Relaxed point defects in AlGa2N3 (I-4m2)

Each is one defect in a periodic cell, named by the atoms that it adds and removes. Nearby atoms may have rearranged, and its site needn't be the most stable one. Unless it was free, the lattice is the bulk crystal's, which may come from another functional.

One interstitial N atom (Al13Ga26N40, charge +1, atomic moments summing to 1.5 μB), loosely relaxed in r2SCAN:
79
Lattice="-7.882 1.5764 -6.6699 -1.5764 -7.882 -6.6699 -7.882 1.5764 6.6699" pbc="T T T"
N -9.933 -5.188 -9.995
N -9.006 -4.288 -9.991
Ga -6.31 -6.308 -8.87
Ga -9.411 -2.892 -8.71
N -7.906 -6.311 -7.727
N -4.745 -6.308 -7.709
N -11.034 -3.162 -7.726
N -7.835 -3.114 -7.659
N -7.893 0.007 -7.695
Al -14.189 -4.748 -6.676
Al -11.041 -4.746 -6.671
Al -7.898 -4.726 -6.672
Al -4.752 -4.724 -6.675
Al -11.046 -1.573 -6.661
Al -7.863 -1.546 -6.619
N -15.772 -4.724 -5.6
N -12.616 -4.731 -5.626
N -9.469 -4.736 -5.634
N -6.324 -4.741 -5.626
N -3.167 -4.749 -5.601
N -12.61 -1.58 -5.622
N -9.467 -1.592 -5.623
N -6.301 -1.571 -5.588
Ga -3.44 -6.366 -4.613
Ga -15.5 -3.107 -4.611
Ga -6.397 -6.314 -4.476
Ga -12.545 -3.158 -4.477
Ga -9.447 -3.169 -4.474
Ga -6.314 -3.168 -4.468
Ga -12.623 -0.007 -4.466
Ga -9.485 -0.027 -4.471
Ga -3.167 -3.164 -4.444
Ga -6.312 -0.005 -4.444
N -7.936 -6.325 -3.323
N -4.841 -6.322 -3.323
N -7.884 -3.201 -3.331
N -4.742 -3.172 -3.33
N -14.099 -3.15 -3.321
N -11.004 -3.148 -3.324
N -1.574 -3.069 -3.333
N -7.906 -0.1 -3.335
N -14.197 -0.008 -3.327
N -11.048 -0.006 -3.328
N -4.737 0.006 -3.329
Ga -7.897 -4.758 -2.183
Ga -11.042 -4.714 -2.184
Ga -4.746 -4.74 -2.201
Ga -7.896 -1.658 -2.181
Ga -14.168 -1.57 -2.183
Ga -11.034 -1.579 -2.185
Ga -4.74 -1.583 -2.217
Ga -1.583 -1.507 -2.184
Ga -14.212 1.565 -2.185
Ga -11.077 1.556 -2.185
Ga -7.952 1.298 -2.042
N -6.305 -1.572 -1.065
N -3.175 -1.595 -1.066
N -9.469 -4.736 -1.027
N -6.311 -4.741 -1.038
N -12.605 -1.575 -1.032
N -9.47 -1.598 -1.025
N -9.527 1.524 -0.99
N -12.639 1.561 -1.033
Al -9.462 -3.171 0.017
Al -6.277 -3.138 -0.034
Al -12.622 -0.007 0.023
Al -6.316 -0.017 0.008
Al -3.204 -0.029 -0.036
Al -0.018 0.004 0.016
Al -9.499 -0.044 0.051
N -7.847 -3.111 1.005
N -1.634 -0.056 1.002
N -7.896 0.003 1.046
N -4.753 -0.011 1.049
N -11.061 -0.02 1.083
Ga -7.877 -1.561 2.199
Ga -11.049 1.578 2.201
Ga -7.915 1.58 2.195
N -9.479 1.612 3.336

One interstitial N atom (Al13Ga26N40, charge +3), loosely relaxed in r2SCAN:
79
Lattice="-7.882 1.5764 -6.6699 -1.5764 -7.882 -6.6699 -7.882 1.5764 6.6699" pbc="T T T"
N -9.875 -5.138 -9.992
N -9.069 -4.328 -10.005
Ga -6.306 -6.331 -8.863
Ga -9.458 -2.756 -8.59
N -7.882 -6.323 -7.696
N -4.745 -6.309 -7.711
N -11.059 -3.149 -7.696
N -7.861 -3.135 -7.678
N -7.896 -0.001 -7.702
Al -14.162 -4.77 -6.71
Al -4.777 -4.705 -6.71
Al -11.035 -4.739 -6.648
Al -7.903 -4.734 -6.648
Al -11.069 -1.556 -6.623
Al -7.86 -1.538 -6.605
N -15.756 -4.751 -5.631
N -12.616 -4.734 -5.624
N -9.469 -4.735 -5.619
N -6.322 -4.736 -5.623
N -3.183 -4.723 -5.631
N -12.633 -1.581 -5.6
N -9.469 -1.583 -5.616
N -6.298 -1.574 -5.594
N -9.487 1.54 -5.648
Ga -3.568 -6.324 -4.737
Ga -15.372 -3.152 -4.734
Ga -6.4 -6.308 -4.476
Ga -12.54 -3.166 -4.473
Ga -9.454 -3.166 -4.467
Ga -6.317 -3.164 -4.467
Ga -3.193 -3.154 -4.455
Ga -9.487 -0.025 -4.463
Ga -6.285 -0.013 -4.453
Ga -12.626 -0.007 -4.45
N -7.921 -6.32 -3.318
N -4.791 -6.315 -3.315
N -14.15 -3.16 -3.312
N -11.017 -3.151 -3.317
N -7.887 -3.184 -3.334
N -4.748 -3.168 -3.328
N -1.589 -3.111 -3.343
N -7.89 -0.055 -3.343
N -14.207 -0.004 -3.329
N -11.042 -0.011 -3.332
N -4.729 -0.001 -3.328
Ga -11.041 -4.723 -2.187
Ga -7.897 -4.749 -2.186
Ga -4.753 -4.721 -2.195
Ga -7.892 -1.662 -2.178
Ga -14.182 -1.556 -2.196
Ga -11.039 -1.577 -2.186
Ga -4.739 -1.584 -2.215
Ga -1.585 -1.501 -2.182
Ga -11.065 1.54 -2.197
Ga -14.209 1.566 -2.187
Ga -7.906 1.168 -1.92
N -12.625 -1.566 -1.056
N -6.306 -1.568 -1.055
N -3.171 -1.599 -1.057
N -12.623 1.551 -1.058
N -9.469 -4.737 -1.037
N -6.312 -4.741 -1.039
N -9.468 -1.59 -1.033
N -9.504 1.544 -1.009
Al -9.462 -6.302 -0.008
Al -9.476 -3.171 -0.007
Al -6.275 -3.136 -0.042
Al -12.622 -0.007 0.009
Al -6.293 -0.034 0.047
Al -3.205 -0.032 -0.044
Al -9.501 -0.053 0.063
N -7.875 -3.132 1.023
N -11.064 -0.017 1.074
N -7.894 -0.007 1.053
N -4.728 -0.012 1.069
Ga -7.875 -1.564 2.204
Ga -11.046 1.574 2.198
Ga -7.906 1.578 2.2
N -9.475 1.596 3.331

One interstitial N atom (Al13Ga26N40, charge -1), loosely relaxed in r2SCAN:
79
Lattice="-7.882 1.5764 -6.6699 -1.5764 -7.882 -6.6699 -7.882 1.5764 6.6699" pbc="T T T"
N -9.47 -4.707 -9.967
Ga -9.449 -6.298 -8.852
Ga -6.312 -6.306 -8.851
Ga -9.475 -3.122 -8.847
N -7.883 -6.294 -7.696
N -4.742 -6.319 -7.703
N -11.048 -3.148 -7.703
N -7.901 -3.117 -7.706
N -8.649 -0.003 -7.537
Al -14.234 -4.743 -6.662
Al -11.049 -4.72 -6.656
Al -7.901 -4.701 -6.664
Al -4.751 -4.729 -6.676
Al -11.033 -1.567 -6.661
Al -7.905 -1.517 -6.651
Al -7.901 1.515 -6.651
N -12.639 -4.712 -5.624
N -9.475 -4.725 -5.611
N -6.318 -4.717 -5.631
N -3.182 -4.74 -5.63
N -12.628 -1.598 -5.625
N -15.772 -4.694 -5.542
N -9.495 -1.617 -5.542
N -6.319 -1.61 -5.541
N -9.488 1.609 -5.54
Ga -6.288 -6.289 -4.502
Ga -12.633 -3.154 -4.454
Ga -3.212 -3.169 -4.499
Ga -12.597 -0.021 -4.502
Ga -9.474 -0.006 -4.46
Ga -6.334 0.002 -4.458
Ga -3.162 -6.29 -4.44
Ga -9.491 -3.168 -4.43
Ga -6.339 -3.168 -4.439
Ga -15.775 -3.142 -4.431
N -7.87 -6.283 -3.39
N -1.629 -3.174 -3.387
N -14.179 -0.023 -3.392
N -4.742 -6.289 -3.317
N -11.07 -3.172 -3.297
N -7.914 -3.176 -3.297
N -4.76 -3.171 -3.315
N -14.197 -3.138 -3.298
N -11.049 -0.006 -3.32
N -7.904 0 -3.304
N -4.756 0.004 -3.321
Ga -1.838 -1.577 -2.327
Ga -13.968 1.576 -2.335
Ga -11.053 -4.761 -2.177
Ga -7.907 -4.761 -2.177
Ga -4.753 -4.731 -2.165
Ga -11.073 -1.579 -2.182
Ga -7.934 -1.584 -2.181
Ga -4.837 -1.581 -2.195
Ga -14.211 -1.546 -2.181
Ga -10.969 1.58 -2.196
N -12.484 1.579 -1.051
N -9.48 -4.766 -1.034
N -6.337 -4.737 -1.031
N -12.643 -1.565 -1.033
N -9.501 -1.589 -1.028
N -6.378 -1.58 -1.024
N -3.324 -1.582 -1.047
N -9.429 1.578 -1.024
N -15.035 1.578 -0.873
Al -9.482 -3.182 0.006
Al -6.336 -3.164 0.015
Al -12.663 0.02 0.007
Al -9.485 -0.005 0.011
Al -6.321 0.003 0.011
Al -3.144 -0.021 0.009
N -7.91 -3.159 1.06
N -11.068 -0.002 1.051
N -7.903 -0.001 1.05
N -4.738 -0.001 1.052
Ga -7.906 -1.574 2.19
Ga -11.089 1.594 2.169
Ga -7.899 1.574 2.19
N -9.506 1.595 3.282

One interstitial N atom (Al13Ga26N40, charge -3), loosely relaxed in r2SCAN:
79
Lattice="-7.882 1.5764 -6.6699 -1.5764 -7.882 -6.6699 -7.882 1.5764 6.6699" pbc="T T T"
N -9.45 -4.692 -9.974
Ga -9.483 -6.296 -8.895
Ga -6.305 -6.339 -8.836
Ga -9.458 -3.123 -8.835
N -7.92 -6.294 -7.757
N -7.841 -3.167 -7.758
N -4.733 -6.349 -7.689
N -11.03 -3.114 -7.688
Al -4.749 -4.764 -6.654
Al -14.165 -4.711 -6.662
Al -11.013 -4.699 -6.654
Al -7.88 -4.73 -6.687
Al -7.829 -1.605 -6.689
Al -11.035 -1.445 -6.57
N -12.59 -4.77 -5.624
N -9.437 -4.765 -5.624
N -15.722 -4.709 -5.625
N -6.324 -4.695 -5.623
N -3.171 -4.693 -5.625
N -12.796 -1.766 -5.631
N -9.272 -1.762 -5.632
N -6.261 -1.557 -5.633
N -11.035 -0.001 -5.538
Ga -6.331 -6.27 -4.463
Ga -3.127 -6.266 -4.463
Ga -15.762 -3.154 -4.454
Ga -12.633 -3.195 -4.464
Ga -9.431 -3.191 -4.464
Ga -6.318 -3.132 -4.495
Ga -3.15 -3.146 -4.471
Ga -12.524 0 -4.517
Ga -9.543 -0.003 -4.52
Ga -6.333 0.019 -4.494
N -4.748 -3.168 -3.371
N -1.547 -3.174 -3.371
N -14.162 -0.008 -3.352
N -7.905 0.005 -3.352
N -4.757 0.017 -3.372
N -7.902 -6.301 -3.317
N -4.726 -6.289 -3.324
N -14.192 -3.194 -3.305
N -11.035 -3.173 -3.324
N -7.859 -3.157 -3.318
N -11.034 -0.002 -3.038
Ga -4.748 -1.576 -2.252
Ga -1.556 -1.579 -2.253
Ga -11.052 -4.754 -2.182
Ga -7.881 -4.729 -2.214
Ga -4.711 -4.708 -2.182
Ga -14.159 -1.589 -2.225
Ga -7.898 -1.566 -2.211
Ga -14.173 1.565 -2.211
Ga -11.036 -1.609 -2.137
Ga -11.033 1.605 -2.137
N -3.152 -1.578 -1.307
N -6.32 -4.75 -1.086
N -9.442 -4.71 -1.087
N -6.321 -1.578 -1.061
N -15.748 1.577 -1.061
N -12.635 -1.614 -1.013
N -9.436 -1.604 -1.016
N -12.633 1.601 -1.017
N -9.433 1.61 -1.014
Al -9.407 -6.273 -0.018
Al -9.477 -3.173 0.009
Al -6.355 -3.186 -0.019
Al -12.596 -0.003 -0.016
Al -9.472 0 -0.015
Al -6.356 0.026 -0.018
Al -3.153 -0.135 0.099
N -7.92 -3.175 1.046
N -11.034 -0.003 1.04
N -7.924 -0.021 1.038
N -4.913 0.184 1.038
N -1.387 0.184 1.043
Ga -7.852 -1.597 2.177
Ga -11.036 1.563 2.199
Ga -7.865 1.554 2.176
N -9.436 1.589 3.298

One interstitial N atom (Al13Ga26N40, charge +2, atomic moments summing to 0.8 μB), loosely relaxed in r2SCAN:
79
Lattice="-7.882 1.5764 -6.6699 -1.5764 -7.882 -6.6699 -7.882 1.5764 6.6699" pbc="T T T"
N -9.902 -5.163 -9.999
N -9.039 -4.313 -9.998
Ga -6.32 -6.315 -8.868
Ga -9.408 -2.859 -8.632
N -7.905 -6.308 -7.708
N -4.753 -6.31 -7.717
N -11.033 -3.164 -7.708
N -7.89 -0.006 -7.704
N -7.832 -3.12 -7.644
Al -14.181 -4.751 -6.691
Al -4.758 -4.72 -6.693
Al -11.044 -4.743 -6.642
Al -7.894 -4.728 -6.643
Al -11.057 -1.57 -6.643
Al -7.856 -1.542 -6.603
N -15.775 -4.724 -5.619
N -12.626 -4.733 -5.616
N -9.469 -4.735 -5.616
N -6.313 -4.74 -5.617
N -3.165 -4.748 -5.62
N -12.623 -1.58 -5.614
N -9.467 -1.586 -5.617
N -6.298 -1.564 -5.578
Ga -3.47 -6.369 -4.695
Ga -15.47 -3.103 -4.692
Ga -6.378 -6.314 -4.475
Ga -12.56 -3.159 -4.474
Ga -9.461 -3.164 -4.467
Ga -6.312 -3.164 -4.464
Ga -12.622 -0.006 -4.462
Ga -9.494 -0.024 -4.473
Ga -3.178 -3.173 -4.448
Ga -6.303 0.005 -4.447
N -7.912 -6.319 -3.322
N -4.778 -6.324 -3.324
N -11.027 -3.152 -3.32
N -7.889 -3.178 -3.335
N -4.741 -3.174 -3.327
N -14.161 -3.147 -3.323
N -1.574 -3.131 -3.334
N -14.197 -0.007 -3.328
N -11.046 -0.006 -3.327
N -7.907 -0.036 -3.332
N -4.74 0.006 -3.326
Ga -11.048 -4.727 -2.19
Ga -7.893 -4.747 -2.19
Ga -4.737 -4.734 -2.196
Ga -14.174 -1.558 -2.182
Ga -11.039 -1.579 -2.186
Ga -7.9 -1.641 -2.186
Ga -4.74 -1.584 -2.219
Ga -1.58 -1.528 -2.186
Ga -11.072 1.546 -2.183
Ga -14.204 1.567 -2.188
Ga -7.956 1.269 -1.959
N -6.308 -1.559 -1.072
N -3.172 -1.61 -1.072
N -9.47 -4.737 -1.043
N -6.305 -4.739 -1.047
N -12.614 -1.571 -1.04
N -9.471 -1.584 -1.033
N -9.533 1.53 -0.973
N -12.631 1.559 -1.039
Al -6.271 -3.128 -0.053
Al -3.208 -0.04 -0.055
Al -9.466 -3.166 -0.012
Al -12.622 -0.007 0.024
Al -6.306 -0.021 0.027
Al -0.016 -0.001 -0.012
Al -9.506 -0.049 0.069
N -7.852 -3.105 0.985
N -1.629 -0.062 0.985
N -11.065 -0.025 1.092
N -7.894 -0.004 1.053
N -4.739 -0.01 1.054
Ga -7.867 -1.566 2.197
Ga -11.05 1.573 2.208
Ga -7.901 1.575 2.203
N -9.472 1.587 3.336

One interstitial N atom (Al13Ga26N40, charge -2, atomic moments summing to 0.8 μB), loosely relaxed in r2SCAN:
79
Lattice="-7.882 1.5764 -6.6699 -1.5764 -7.882 -6.6699 -7.882 1.5764 6.6699" pbc="T T T"
N -9.445 -4.699 -9.961
Ga -9.464 -6.295 -8.863
Ga -6.299 -6.34 -8.835
Ga -9.466 -3.121 -8.834
N -7.896 -6.309 -7.721
N -4.716 -6.349 -7.7
N -7.867 -3.152 -7.722
N -11.048 -3.112 -7.699
Al -4.74 -4.77 -6.655
Al -14.171 -4.713 -6.666
Al -11.022 -4.692 -6.655
Al -7.881 -4.73 -6.675
Al -7.866 -1.57 -6.681
Al -11.1 -1.457 -6.632
N -12.599 -4.757 -5.625
N -15.724 -4.708 -5.623
N -9.444 -4.728 -5.624
N -6.317 -4.733 -5.624
N -3.164 -4.705 -5.626
N -12.798 -1.746 -5.622
N -9.366 -1.655 -5.63
N -6.293 -1.563 -5.63
N -11.035 -0.001 -5.563
Ga -6.3 -6.314 -4.471
Ga -3.117 -6.264 -4.456
Ga -12.645 -3.197 -4.457
Ga -6.321 -3.151 -4.503
Ga -9.461 -3.147 -4.472
Ga -3.149 -3.149 -4.478
Ga -12.534 -0.071 -4.46
Ga -6.334 0.02 -4.491
Ga -9.533 0.068 -4.461
Ga -15.764 -3.154 -4.449
N -4.751 -3.172 -3.38
N -1.547 -3.174 -3.374
N -4.756 0.019 -3.375
N -7.885 -6.313 -3.342
N -4.716 -6.307 -3.324
N -14.2 -3.187 -3.293
N -11.045 -3.156 -3.325
N -7.877 -3.148 -3.342
N -14.169 -0.019 -3.334
N -7.898 0.016 -3.335
N -11.033 -0.002 -3.063
Ga -4.751 -1.577 -2.27
Ga -1.55 -1.576 -2.271
Ga -11.038 -4.744 -2.198
Ga -7.88 -4.73 -2.235
Ga -4.725 -4.716 -2.198
Ga -14.179 -1.592 -2.194
Ga -7.896 -1.569 -2.21
Ga -14.173 1.566 -2.21
Ga -11.037 -1.608 -2.123
Ga -11.032 1.603 -2.122
N -3.15 -1.578 -1.319
N -6.325 -4.75 -1.091
N -9.436 -4.71 -1.092
N -6.314 -1.591 -1.068
N -15.754 1.589 -1.067
N -12.636 -1.611 -1.005
N -9.435 -1.597 -1.015
N -12.634 1.594 -1.015
N -9.432 1.608 -1.005
Al -9.397 -6.269 -0.023
Al -9.472 -3.171 0.005
Al -6.365 -3.191 -0.023
Al -3.085 -0.121 0.037
Al -12.609 -0.004 -0.004
Al -9.457 0.001 -0.003
Al -6.319 -0.009 -0.011
N -7.919 -3.177 1.047
N -11.034 -0.003 1.039
N -7.892 -0.017 1.04
N -4.819 0.075 1.041
N -1.387 0.168 1.048
Ga -7.851 -1.599 2.179
Ga -11.036 1.568 2.191
Ga -7.863 1.573 2.166
N -9.433 1.594 3.289

One interstitial Ga atom (Al13Ga27N39, charge +3), loosely relaxed in r2SCAN:
79
Lattice="-7.882 1.5764 -6.6699 -1.5764 -7.882 -6.6699 -7.882 1.5764 6.6699" pbc="T T T"
N -9.459 -4.737 -10.015
Ga -9.432 -3.164 -8.896
Ga -9.437 -6.281 -8.848
Ga -6.305 -6.334 -8.847
N -11.023 -3.191 -7.762
N -7.872 -6.308 -7.72
N -4.713 -6.293 -7.727
N -7.888 -3.148 -7.706
N -7.897 0.002 -7.698
Al -11.024 -1.577 -6.91
Al -14.19 -4.75 -6.688
Al -11.021 -4.744 -6.687
Al -7.852 -4.742 -6.691
Al -7.865 -1.575 -6.674
Al -4.731 -4.745 -6.642
N -12.604 -4.783 -5.65
N -9.437 -4.782 -5.65
N -15.753 -4.733 -5.63
N -6.305 -4.721 -5.614
N -3.139 -4.718 -5.629
N -12.542 -1.576 -5.594
N -9.505 -1.576 -5.594
N -6.32 -1.569 -5.608
Ga -6.309 -6.271 -4.466
Ga -3.15 -6.261 -4.47
Ga -12.779 -3.352 -4.463
Ga -9.266 -3.355 -4.459
Ga -15.783 -3.168 -4.477
Ga -3.142 -3.153 -4.473
Ga -6.26 -3.147 -4.476
Ga -6.263 0.007 -4.477
Ga -12.779 0.199 -4.457
Ga -9.269 0.203 -4.46
Ga -11.022 -1.576 -4.44
N -11.023 -3.124 -3.353
N -11.023 -0.029 -3.352
N -7.872 -6.307 -3.32
N -4.729 -6.327 -3.347
N -14.227 -3.165 -3.301
N -7.817 -3.162 -3.3
N -4.71 -3.157 -3.334
N -1.574 -3.15 -3.333
N -14.23 0.006 -3.301
N -7.82 0.008 -3.302
N -4.705 0.004 -3.344
Ga -11.018 -4.766 -2.165
Ga -7.842 -4.747 -2.167
Ga -4.732 -4.744 -2.225
Ga -14.197 -1.578 -2.182
Ga -7.851 -1.578 -2.181
Ga -4.733 -1.568 -2.225
Ga -1.551 -1.563 -2.224
Ga -14.204 1.59 -2.167
Ga -11.029 1.612 -2.166
Ga -11.026 -1.578 -1.932
N -9.438 -4.712 -1.059
N -3.142 -1.539 -1.091
N -12.608 1.557 -1.059
N -9.452 1.56 -1.057
N -6.268 -4.734 -1.028
N -12.647 -1.577 -1.002
N -9.403 -1.58 -1.004
N -6.278 -1.586 -1.036
Al -9.433 -6.287 -0.019
Al -9.426 -3.169 0.031
Al -6.303 -3.157 -0.004
Al -12.622 0.014 0.03
Al -9.436 0.012 0.027
Al -6.313 0.008 -0.019
Al -3.145 0.013 -0.016
N -11.027 -0.011 1.041
N -4.728 0.049 1.021
N -1.56 0.055 1.02
N -7.846 -3.165 1.064
N -7.862 -0.013 1.054
Ga -7.906 -1.585 2.194
Ga -11.014 1.534 2.2
Ga -7.857 1.536 2.203
N -9.435 1.597 3.323

One interstitial Ga atom (Al13Ga27N39, charge +1), relaxed in r2SCAN:
79
Lattice="-7.882 1.5764 -6.6699 -1.5764 -7.882 -6.6699 -7.882 1.5764 6.6699" pbc="T T T"
N -9.492 -4.772 -10.03
Ga -6.362 -6.275 -8.926
Ga -9.476 -3.193 -8.887
Ga -9.429 -6.247 -8.765
N -4.795 -6.192 -7.832
N -11.106 -3.265 -7.823
N -7.834 -3.268 -7.832
N -7.852 -6.314 -7.676
N -7.94 -0.004 -7.648
Al -7.786 -1.752 -6.789
Al -11.149 -1.747 -6.786
Al -11.042 -4.752 -6.662
Al -7.869 -4.75 -6.659
Al -4.76 -4.711 -6.66
Al -14.201 -4.706 -6.639
N -3.165 -7.53 -6.027
N -9.468 -1.929 -6.022
Ga -9.461 0 -5.986
N -9.459 -4.766 -5.625
N -15.791 -4.718 -5.616
N -12.613 -4.729 -5.617
N -6.314 -4.73 -5.59
N -3.17 -4.695 -5.626
N -12.603 -1.592 -5.617
N -6.325 -1.578 -5.629
Ga -6.331 -6.323 -4.477
Ga -3.173 -6.304 -4.524
Ga -12.602 -3.162 -4.476
Ga -9.457 -3.157 -4.522
Ga -15.794 -3.144 -4.477
Ga -6.298 -3.138 -4.475
Ga -3.16 -3.145 -4.474
Ga -12.578 -0.001 -4.467
Ga -6.354 -0.003 -4.467
Ga -9.459 0.001 -3.798
N -4.749 -6.353 -3.373
N -14.198 -3.154 -3.401
N -11.02 -3.117 -3.361
N -7.88 -3.107 -3.371
N -7.897 -6.317 -3.324
N -1.583 -3.167 -3.327
N -4.731 -3.145 -3.324
N -14.19 0.009 -3.337
N -4.743 -0.011 -3.337
N -11.195 0.002 -3.087
N -7.729 -0.006 -3.079
Ga -4.776 -4.77 -2.26
Ga -7.852 -4.692 -2.261
Ga -14.149 -1.61 -2.257
Ga -11.036 -4.695 -2.218
Ga -4.752 -1.575 -2.191
Ga -1.586 -1.579 -2.247
Ga -14.18 1.573 -2.191
Ga -11.083 -1.638 -2.101
Ga -7.839 -1.645 -2.094
Ga -11.092 1.64 -2.098
N -9.405 -4.621 -1.154
N -6.314 -4.731 -1.058
N -12.658 -1.57 -1.007
N -9.463 -1.571 -1.028
N -6.265 -1.614 -0.988
N -3.113 -1.577 -0.976
N -12.666 1.61 -0.989
N -9.473 1.566 -1.024
Al -9.361 -6.137 -0.116
Al -3.268 0.172 -0.122
Al -6.31 -3.18 0.031
Al -9.47 -3.134 0.005
Al -12.617 0.013 0.018
Al -9.467 -0.003 0.018
Al -6.316 -0.016 0.017
N -4.727 -0.003 1.042
N -7.899 -3.156 1.05
N -11.042 0.01 1.056
N -7.89 -0.014 1.055
Ga -7.884 -1.586 2.2
Ga -11.049 1.581 2.201
Ga -7.889 1.564 2.195
N -9.467 1.584 3.342

One interstitial Ga atom (Al13Ga27N39, charge +2, atomic moments summing to 0.7 μB), relaxed in r2SCAN:
79
Lattice="-7.882 1.5764 -6.6699 -1.5764 -7.882 -6.6699 -7.882 1.5764 6.6699" pbc="T T T"
N -9.461 -4.737 -10.015
Ga -9.431 -3.166 -8.893
Ga -9.439 -6.282 -8.849
Ga -6.304 -6.332 -8.848
N -11.023 -3.192 -7.763
N -7.872 -6.307 -7.721
N -4.719 -6.297 -7.719
N -7.882 -3.151 -7.711
N -7.894 0.003 -7.699
Al -11.024 -1.577 -6.907
Al -14.192 -4.748 -6.686
Al -11.019 -4.741 -6.682
Al -7.852 -4.741 -6.691
Al -7.863 -1.577 -6.68
Al -4.729 -4.744 -6.643
N -12.608 -4.785 -5.652
N -9.433 -4.783 -5.651
N -15.753 -4.733 -5.628
N -6.303 -4.719 -5.616
N -3.138 -4.719 -5.629
N -12.547 -1.576 -5.618
N -9.501 -1.576 -5.618
N -6.318 -1.567 -5.611
Ga -6.308 -6.271 -4.466
Ga -3.153 -6.264 -4.469
Ga -12.766 -3.346 -4.461
Ga -9.278 -3.345 -4.457
Ga -15.784 -3.169 -4.477
Ga -3.142 -3.153 -4.475
Ga -6.26 -3.146 -4.478
Ga -6.264 0.008 -4.476
Ga -12.769 0.192 -4.456
Ga -9.282 0.192 -4.458
Ga -11.024 -1.577 -4.424
N -7.871 -6.308 -3.322
N -4.73 -6.313 -3.345
N -14.231 -3.168 -3.304
N -11.023 -3.16 -3.34
N -7.812 -3.165 -3.302
N -4.709 -3.151 -3.336
N -1.575 -3.156 -3.334
N -14.235 0.008 -3.303
N -11.025 0.004 -3.339
N -7.817 0.011 -3.303
N -4.703 0.005 -3.344
Ga -11.02 -4.777 -2.16
Ga -7.846 -4.747 -2.169
Ga -4.732 -4.736 -2.223
Ga -14.189 -1.579 -2.187
Ga -7.858 -1.578 -2.186
Ga -4.735 -1.566 -2.224
Ga -1.551 -1.571 -2.221
Ga -14.201 1.59 -2.17
Ga -11.028 1.622 -2.161
Ga -11.024 -1.578 -1.946
N -9.436 -4.718 -1.051
N -3.144 -1.539 -1.092
N -12.611 1.562 -1.052
N -6.271 -4.735 -1.03
N -12.647 -1.576 -0.997
N -9.401 -1.58 -0.997
N -6.282 -1.581 -1.04
N -9.446 1.565 -1.049
Al -9.432 -6.29 -0.015
Al -9.427 -3.17 0.029
Al -6.303 -3.155 -0.01
Al -12.619 0.014 0.029
Al -9.436 0.012 0.027
Al -6.314 0.01 -0.02
Al -3.145 0.01 -0.011
N -11.026 -0.01 1.042
N -4.732 0.052 1.018
N -1.558 0.055 1.02
N -7.847 -3.167 1.061
N -7.862 -0.013 1.054
Ga -7.906 -1.586 2.192
Ga -11.013 1.536 2.201
Ga -7.857 1.539 2.203
N -9.435 1.581 3.325

One interstitial Al atom (Al14Ga26N39, charge +3), loosely relaxed in r2SCAN:
79
Lattice="-7.882 1.5764 -6.6699 -1.5764 -7.882 -6.6699 -7.882 1.5764 6.6699" pbc="T T T"
N -9.467 -4.728 -10.025
Ga -9.446 -6.272 -8.858
Ga -6.316 -6.324 -8.858
Ga -9.441 -3.152 -8.91
N -11.032 -3.18 -7.775
N -7.881 -6.298 -7.73
N -4.721 -6.279 -7.742
N -7.902 -3.135 -7.714
N -7.914 0.01 -7.707
Al -11.032 -1.568 -6.917
Al -14.197 -4.743 -6.702
Al -11.034 -4.734 -6.7
Al -7.862 -4.731 -6.7
Al -4.737 -4.733 -6.653
Al -7.891 -1.564 -6.676
N -12.616 -4.769 -5.658
N -9.448 -4.767 -5.661
N -15.763 -4.723 -5.646
N -6.312 -4.712 -5.626
N -3.144 -4.711 -5.64
N -12.512 -1.568 -5.571
N -9.559 -1.567 -5.57
N -6.338 -1.559 -5.618
Ga -6.321 -6.264 -4.477
Ga -3.157 -6.257 -4.482
Ga -12.784 -3.333 -4.474
Ga -9.286 -3.333 -4.472
Ga -15.792 -3.158 -4.491
Ga -6.27 -3.139 -4.487
Ga -3.15 -3.145 -4.487
Ga -6.277 0.02 -4.489
Ga -12.781 0.198 -4.469
Ga -9.289 0.199 -4.472
Al -11.036 -1.569 -4.449
N -4.738 -6.327 -3.361
N -11.034 -3.071 -3.391
N -11.034 -0.065 -3.391
N -4.718 0.013 -3.356
N -7.882 -6.297 -3.328
N -14.237 -3.155 -3.313
N -7.83 -3.152 -3.315
N -4.718 -3.152 -3.348
N -1.582 -3.137 -3.347
N -14.238 0.017 -3.314
N -7.834 0.018 -3.313
Ga -11.028 -4.735 -2.19
Ga -7.848 -4.733 -2.177
Ga -4.739 -4.741 -2.239
Ga -14.207 -1.567 -2.191
Ga -7.858 -1.57 -2.19
Ga -4.742 -1.562 -2.239
Ga -1.564 -1.547 -2.239
Ga -14.217 1.597 -2.177
Ga -11.04 1.6 -2.19
Ga -11.035 -1.568 -1.954
N -9.449 -4.698 -1.074
N -3.153 -1.532 -1.103
N -12.617 1.562 -1.074
N -9.464 1.568 -1.072
N -6.271 -4.724 -1.037
N -12.654 -1.567 -1.015
N -9.414 -1.567 -1.017
N -6.281 -1.577 -1.044
Al -9.448 -6.275 -0.032
Al -9.431 -3.156 0.018
Al -6.294 -3.148 -0.007
Al -12.636 0.022 0.02
Al -9.447 0.022 0.017
Al -6.322 0.019 -0.029
Al -3.152 0.024 -0.031
N -11.04 -0.001 1.031
N -7.872 0.001 1.044
N -4.736 0.054 1.011
N -1.571 0.058 1.011
N -7.848 -3.154 1.051
Ga -7.914 -1.573 2.181
Ga -11.027 1.546 2.188
Ga -7.867 1.553 2.192
N -9.447 1.615 3.31
